Relaxed crystal structures

BaB2O4 (Aea2), relaxed in r2SCAN+rVV10:
{"group": "Aea2", "cell": {"a": 12.511, "b": 7.036, "c": 4.402}, "sites": [["Ba", "4a", 0, 0, 0.259], ["B", "8b", 0.1965, 0.8694, 0.8337], ["O", "8b", 0.0965, 0.8421, 0.7422], ["O", "8b", 0.2138, 0.8872, 0.1495]]}

BaB2O4 (P21/c), relaxed in r2SCAN+rVV10:
{"group": "P2_1/c", "cell": {"a": 4.69, "b": 10.149, "c": 8.289, "beta": 124.02}, "sites": [["Ba", "4e", 0.0519, 0.2258, 0.0446], ["B", "4e", 0.279, 0.5141, 0.2742], ["B", "4e", 0.3562, 0.5292, 0.8614], ["O", "4e", 0.0116, 0.0642, 0.75], ["O", "4e", 0.3021, 0.6429, 0.3051], ["O", "4e", 0.4442, 0.1027, 0.45], ["O", "4e", 0.4759, 0.5592, 0.7347]]}

RaB2O4 (C2/m), relaxed in r2SCAN+rVV10:
{"group": "C2/m", "cell": {"a": 12.295, "b": 4.708, "c": 7.099, "beta": 121.93}, "sites": [["Ra", "4i", 0.7774, 0, 0.2457], ["B", "4i", 0.4913, 0, 0.7215], ["B", "4i", 0.9615, 0, 0.835], ["O", "4i", 0.6127, 0, 0.7769], ["O", "4i", 0.0955, 0, 0.0226], ["O", "8j", 0.9202, 0.2513, 0.6892]]}
